Relaxed structures: CaRu6P4

In CaRu6P4, one P atom in 12 (9-fold site) was replaced by O, S or Se. All runs used one cell of 33 atoms, in which the atoms and the lattice relaxed.

CaRu6P4 (P-6m2), relaxed in r2SCAN+rVV10:
{"group": "P-6m2", "cell": {"a": 6.934, "c": 3.651}, "sites": [["Ca", "1a", 0, 0, 0], ["P", "1c", "1/3", "2/3", 0], ["P", "3k", 0.3764, 0.1882, 0.5], ["Ru", "3j", 0.5367, 0.0735, 0], ["Ru", "3k", 0.2005, 0.4011, 0.5]]}

CaRu6P4 (P-6m2), relaxed in HSE06:
{"group": "P-6m2", "cell": {"a": 6.898, "c": 3.652}, "sites": [["Ca", "1a", 0, 0, 0], ["P", "1c", "1/3", "2/3", 0], ["P", "3k", 0.3791, 0.1895, 0.5], ["Ru", "3j", 0.5365, 0.073, 0], ["Ru", "3k", 0.201, 0.4021, 0.5]]}

CaRu6P4 (P-6m2), relaxed in HISS:
{"group": "P-6m2", "cell": {"a": 6.873, "c": 3.638}, "sites": [["Ca", "1a", 0, 0, 0], ["P", "1c", "1/3", "2/3", 0], ["P", "3k", 0.3786, 0.1893, 0.5], ["Ru", "3j", 0.5365, 0.0731, 0], ["Ru", "3k", 0.2016, 0.4033, 0.5]]}

O substituting for P (9-fold site) in CaRu6P4 (P-6m2), 1 in 12, relaxed in r2SCAN:
{"group": "R32", "cell": {"a": 11.945, "c": 11.083}, "sites": [["Ca", "9d", 0, 0.6701, 0], ["O", "3a", 0, 0, 0], ["P", "6c", 0, 0, 0.3356], ["P", "9e", 0, 0.4818, 0.5], ["P", "18f", 0.0006, 0.4781, 0.8366], ["Ru", "9d", 0, 0.179, 0], ["Ru", "9e", 0, 0.8679, 0.5], ["Ru", "18f", 0.0025, 0.8654, 0.1748], ["Ru", "18f", 0.0112, 0.2153, 0.6648]]}

O substituting for P (9-fold site) in CaRu6P4 (P-6m2), 1 in 12, relaxed in PBEsol:
{"group": "R32", "cell": {"a": 11.871, "c": 11.035}, "sites": [["Ca", "9e", 0, 0.6706, 0.5], ["O", "3b", 0, 0, 0.5], ["P", "6c", 0, 0, 0.1642], ["P", "9d", 0, 0.48, 0], ["P", "18f", 0.001, 0.4769, 0.3365], ["Ru", "9d", 0, 0.8674, 0], ["Ru", "9e", 0, 0.1796, 0.5], ["Ru", "18f", 0.0021, 0.8656, 0.6747], ["Ru", "18f", 0.0101, 0.214, 0.1649]]}

O substituting for P (9-fold site) in CaRu6P4 (P-6m2), 1 in 12, relaxed in r2SCAN+rVV10:
{"group": "R32", "cell": {"a": 11.916, "c": 11.054}, "sites": [["Ca", "9e", 0, 0.67, 0.5], ["O", "3b", 0, 0, 0.5], ["P", "6c", 0, 0, 0.1645], ["P", "9d", 0, 0.4816, 0], ["P", "18f", 0.0007, 0.4781, 0.3366], ["Ru", "9d", 0, 0.8678, 0], ["Ru", "9e", 0, 0.1793, 0.5], ["Ru", "18f", 0.0024, 0.8654, 0.6746], ["Ru", "18f", 0.0109, 0.2149, 0.1648]]}

O substituting for P (9-fold site) in CaRu6P4 (P-6m2), 1 in 12, relaxed in HSE06:
{"group": "R32", "cell": {"a": 11.836, "c": 11.076}, "sites": [["Ca", "9d", 0, 0.6693, 0], ["O", "3a", 0, 0, 0], ["P", "6c", 0, 0, 0.3355], ["P", "9e", 0, 0.4801, 0.5], ["P", "18f", 0.0013, 0.4767, 0.8359], ["Ru", "9d", 0, 0.1783, 0], ["Ru", "9e", 0, 0.8682, 0.5], ["Ru", "18f", 0.002, 0.8654, 0.1749], ["Ru", "18f", 0.0102, 0.2143, 0.6646]]}

O substituting for P (9-fold site) in CaRu6P4 (P-6m2), 1 in 12, relaxed in HISS:
{"group": "R32", "cell": {"a": 11.782, "c": 11.054}, "sites": [["Ca", "9e", 0, 0.6688, 0.5], ["O", "3b", 0, 0, 0.5], ["P", "6c", 0, 0, 0.1643], ["P", "9d", 0, 0.4797, 0], ["P", "18f", 0.0015, 0.4769, 0.3352], ["Ru", "9d", 0, 0.8687, 0], ["Ru", "9e", 0, 0.1782, 0.5], ["Ru", "18f", 0.0015, 0.8655, 0.6754], ["Ru", "18f", 0.0096, 0.2139, 0.1644]]}

S substituting for P (9-fold site) in CaRu6P4 (P-6m2), 1 in 12, relaxed in r2SCAN:
{"group": "R32", "cell": {"a": 12.008, "c": 11.035}, "sites": [["Ca", "9e", 0, 0.6669, 0.5], ["P", "6c", 0, 0, 0.1656], ["P", "9d", 0, 0.4792, 0], ["P", "18f", 0.0001, 0.4785, 0.666], ["Ru", "9d", 0, 0.8673, 0], ["Ru", "9e", 0, 0.2003, 0.5], ["Ru", "18f", 0.0004, 0.8672, 0.6682], ["Ru", "18f", 0.0013, 0.2046, 0.1662], ["S", "3b", 0, 0, 0.5]]}

S substituting for P (9-fold site) in CaRu6P4 (P-6m2), 1 in 12, relaxed in PBEsol:
{"group": "R32", "cell": {"a": 11.939, "c": 10.986}, "sites": [["Ca", "9d", 0, 0.6667, 0], ["P", "6c", 0, 0, 0.3342], ["P", "9e", 0, 0.478, 0.5], ["P", "18f", 0.0001, 0.4772, 0.1661], ["Ru", "9d", 0, 0.2001, 0], ["Ru", "9e", 0, 0.8671, 0.5], ["Ru", "18f", 0.0003, 0.8673, 0.1675], ["Ru", "18f", 0.0012, 0.2043, 0.6664], ["S", "3a", 0, 0, 0]]}

S substituting for P (9-fold site) in CaRu6P4 (P-6m2), 1 in 12, relaxed in r2SCAN+rVV10:
{"group": "R32", "cell": {"a": 11.98, "c": 11.007}, "sites": [["Ca", "9e", 0, 0.6668, 0.5], ["P", "6c", 0, 0, 0.1656], ["P", "9d", 0, 0.4791, 0], ["P", "18f", 0.0001, 0.4784, 0.6661], ["Ru", "9d", 0, 0.8672, 0], ["Ru", "9e", 0, 0.2003, 0.5], ["Ru", "18f", 0.0004, 0.8672, 0.668], ["Ru", "18f", 0.0013, 0.2045, 0.1662], ["S", "3b", 0, 0, 0.5]]}

S substituting for P (9-fold site) in CaRu6P4 (P-6m2), 1 in 12, relaxed in HSE06:
{"group": "R32", "cell": {"a": 11.924, "c": 10.986}, "sites": [["Ca", "9d", 0, 0.6665, 0], ["P", "6c", 0, 0, 0.3341], ["P", "9e", 0, 0.4781, 0.5], ["P", "18f", 0.0002, 0.4772, 0.1661], ["Ru", "9d", 0, 0.2, 0], ["Ru", "9e", 0, 0.8677, 0.5], ["Ru", "18f", 0.0004, 0.8677, 0.1674], ["Ru", "18f", 0.0012, 0.2042, 0.6664], ["S", "3a", 0, 0, 0]]}

S substituting for P (9-fold site) in CaRu6P4 (P-6m2), 1 in 12, relaxed in HISS:
{"group": "R32", "cell": {"a": 11.896, "c": 10.924}, "sites": [["Ca", "9e", 0, 0.6661, 0.5], ["P", "6c", 0, 0, 0.1661], ["P", "9d", 0, 0.479, 0], ["P", "18f", 0.0004, 0.478, 0.6663], ["Ru", "9d", 0, 0.8685, 0], ["Ru", "9e", 0, 0.2015, 0.5], ["Ru", "18f", 0.0004, 0.8686, 0.6667], ["Ru", "18f", 0.0006, 0.2039, 0.1665], ["S", "3b", 0, 0, 0.5]]}

Se substituting for P (9-fold site) in CaRu6P4 (P-6m2), 1 in 12, relaxed in r2SCAN:
{"group": "R32", "cell": {"a": 12.059, "c": 11.058}, "sites": [["Ca", "9d", 0, 0.6689, 0], ["P", "6c", 0, 0, 0.3361], ["P", "9e", 0, 0.4787, 0.5], ["P", "18f", 0.0003, 0.479, 0.1656], ["Ru", "9d", 0, 0.2042, 0], ["Ru", "9e", 0, 0.8672, 0.5], ["Ru", "18f", 0.0001, 0.8655, 0.1724], ["Ru", "18f", 0.0003, 0.2039, 0.3351], ["Se", "3a", 0, 0, 0]]}

Se substituting for P (9-fold site) in CaRu6P4 (P-6m2), 1 in 12, relaxed in PBEsol:
{"group": "R32", "cell": {"a": 11.991, "c": 11.006}, "sites": [["Ca", "9d", 0, 0.6689, 0], ["P", "6c", 0, 0, 0.3359], ["P", "9e", 0, 0.4773, 0.5], ["P", "18f", 0.0001, 0.4776, 0.1657], ["Ru", "9d", 0, 0.2038, 0], ["Ru", "9e", 0, 0.8671, 0.5], ["Ru", "18f", 0, 0.8655, 0.1722], ["Ru", "18f", 0.0001, 0.2037, 0.3349], ["Se", "3a", 0, 0, 0]]}

Se substituting for P (9-fold site) in CaRu6P4 (P-6m2), 1 in 12, relaxed in r2SCAN+rVV10:
{"group": "R32", "cell": {"a": 12.032, "c": 11.028}, "sites": [["Ca", "9d", 0, 0.6688, 0], ["P", "6c", 0, 0, 0.336], ["P", "9e", 0, 0.4786, 0.5], ["P", "18f", 0.0002, 0.4789, 0.1656], ["Ru", "9d", 0, 0.2042, 0], ["Ru", "9e", 0, 0.8672, 0.5], ["Ru", "18f", 0.0001, 0.8655, 0.1723], ["Ru", "18f", 0.0002, 0.2039, 0.335], ["Se", "3a", 0, 0, 0]]}

Se substituting for P (9-fold site) in CaRu6P4 (P-6m2), 1 in 12, relaxed in HSE06:
{"group": "R32", "cell": {"a": 11.974, "c": 11.01}, "sites": [["Ca", "9d", 0, 0.6684, 0], ["P", "6c", 0, 0, 0.3356], ["P", "9e", 0, 0.4775, 0.5], ["P", "18f", 0.0003, 0.4776, 0.1657], ["Ru", "9d", 0, 0.2039, 0], ["Ru", "9e", 0, 0.8677, 0.5], ["Ru", "18f", 0.0001, 0.866, 0.1715], ["Ru", "18f", 0.0004, 0.2036, 0.3348], ["Se", "3a", 0, 0, 0]]}

Se substituting for P (9-fold site) in CaRu6P4 (P-6m2), 1 in 12, relaxed in HISS:
{"group": "R32", "cell": {"a": 11.943, "c": 10.956}, "sites": [["Ca", "9d", 0, 0.6677, 0], ["P", "6c", 0, 0, 0.3353], ["P", "9e", 0, 0.4785, 0.5], ["P", "18f", 0.0003, 0.4785, 0.1659], ["Ru", "9d", 0, 0.2047, 0], ["Ru", "9e", 0, 0.8687, 0.5], ["Ru", "18f", 0, 0.8668, 0.1709], ["Ru", "18f", 0.0007, 0.2039, 0.3346], ["Se", "3a", 0, 0, 0]]}
